Relaxed structures: Zn0.5625Cd0.4375Se/Zn0.125Mg0.875Se on InP(110)

Each layer is strained to the substrate's lattice, and an alloy is one quasirandom cell.

A superlattice of the two layers (Cd14Mg28Se64Zn22), relaxed in r2SCAN:
128
Lattice="8.3226 0 0 0 11.77 0 0 0 33.15" pbc="T T T"
Se 6.347 4.499 0.935
Zn 0.031 0.002 1.038
Zn 4.127 0.015 1.033
Se 1.955 4.35 0.973
Zn 0.028 5.903 1.02
Cd 4.107 5.893 0.978
Se 6.247 10.432 1.033
Se 2.077 10.367 1.069
Se 4.042 1.53 2.962
Zn 2.005 2.922 2.971
Cd 6.292 2.919 3.036
Se 0.019 7.393 3.006
Se 4.174 7.619 2.976
Zn 2.039 8.866 3.033
Zn 6.321 8.876 2.959
Se 0.105 1.368 3.086
Se 1.968 4.416 4.936
Zn 0.037 5.96 5.042
Cd 4.113 5.966 5.03
Se 6.358 10.289 4.957
Se 6.346 4.558 5.101
Se 1.956 10.172 5.121
Zn 0.034 11.692 5.083
Cd 4.118 11.686 5.051
Cd 2.031 2.925 7.131
Se 0.006 1.228 7.167
Se 4.166 1.375 7.248
Cd 6.306 2.919 7.17
Se 0.123 7.278 7.157
Se 4.044 7.502 7.163
Zn 2.014 8.854 7.207
Cd 6.311 8.854 7.177
Se 6.35 4.556 9.229
Zn 0.033 5.948 9.237
Se 2.065 10.291 9.23
Zn 4.123 11.72 9.242
Se 1.953 4.42 9.313
Cd 4.111 5.946 9.281
Se 6.248 10.406 9.328
Zn 0.031 11.711 9.272
Se 4.035 1.513 11.148
Se 0.015 7.414 11.23
Se 0.111 1.353 11.299
Zn 2.008 2.915 11.25
Cd 6.288 2.904 11.283
Se 4.176 7.627 11.309
Zn 2.041 8.864 11.255
Zn 6.318 8.872 11.252
Se 1.966 4.417 13.203
Zn 0.035 5.957 13.244
Se 6.357 10.308 13.231
Se 6.35 4.55 13.35
Se 1.967 10.187 13.336
Zn 0.039 11.706 13.329
Cd 4.12 11.71 13.265
Cd 4.114 5.963 13.352
Se 0.118 7.287 15.328
Se 0.006 1.248 15.416
Se 4.168 1.428 15.436
Cd 2.026 2.949 15.408
Cd 6.312 2.946 15.442
Zn 2.019 8.845 15.402
Cd 6.3 8.84 15.42
Se 4.044 7.456 15.525
Se 2.016 10.261 17.432
Mg 0.021 5.92 17.504
Zn 0.021 11.71 17.512
Mg 4.139 11.726 17.508
Se 2.076 4.434 17.596
Se 6.246 4.485 17.581
Mg 4.14 5.923 17.561
Se 6.3 10.345 17.594
Se 0.01 1.398 19.516
Se 4.159 1.441 19.589
Mg 2.074 2.901 19.635
Mg 6.254 2.902 19.582
Se 0.004 7.342 19.628
Mg 2.069 8.833 19.577
Se 4.159 7.365 19.666
Mg 6.256 8.835 19.661
Mg 0.019 0.018 21.69
Mg 4.148 0.021 21.71
Se 6.249 4.36 21.69
Mg 0.008 5.843 21.711
Mg 4.153 5.839 21.729
Se 2.083 10.298 21.67
Se 6.246 10.333 21.734
Se 2.072 4.322 21.779
Se 0.058 1.454 23.835
Se 4.102 1.51 23.793
Zn 2.062 2.909 23.811
Mg 6.254 2.912 23.795
Se 0.001 7.342 23.784
Se 4.164 7.373 23.781
Mg 2.067 8.842 23.77
Mg 6.26 8.847 23.806
Se 2.081 4.351 25.819
Mg 4.15 5.862 25.833
Zn 0.024 0.002 25.85
Mg 4.15 0.011 25.867
Se 6.243 4.405 25.856
Mg 0.013 5.862 25.866
Se 2.03 10.331 25.857
Se 6.304 10.361 25.871
Se 0.004 1.412 27.878
Mg 2.074 2.905 27.939
Mg 6.255 2.908 27.916
Se 4.158 7.347 27.912
Mg 2.067 8.828 27.939
Mg 6.26 8.832 27.945
Se 4.164 1.452 27.97
Se 0.008 7.313 27.982
Mg 0.011 0.007 30.022
Se 6.247 4.364 30.013
Mg 4.152 5.836 29.993
Se 2.074 10.297 30.026
Se 6.247 10.313 30.036
Mg 4.149 0.006 30.074
Se 2.075 4.312 30.099
Mg 0.01 5.843 30.093
Se 4.16 7.427 31.981
Zn 2.053 2.879 32.126
Mg 6.252 2.904 32.109
Mg 2.068 8.86 32.132
Mg 6.262 8.861 32.137
Se 0.047 1.437 32.165
Se 4.099 1.477 32.184
Se 0.01 7.347 32.176
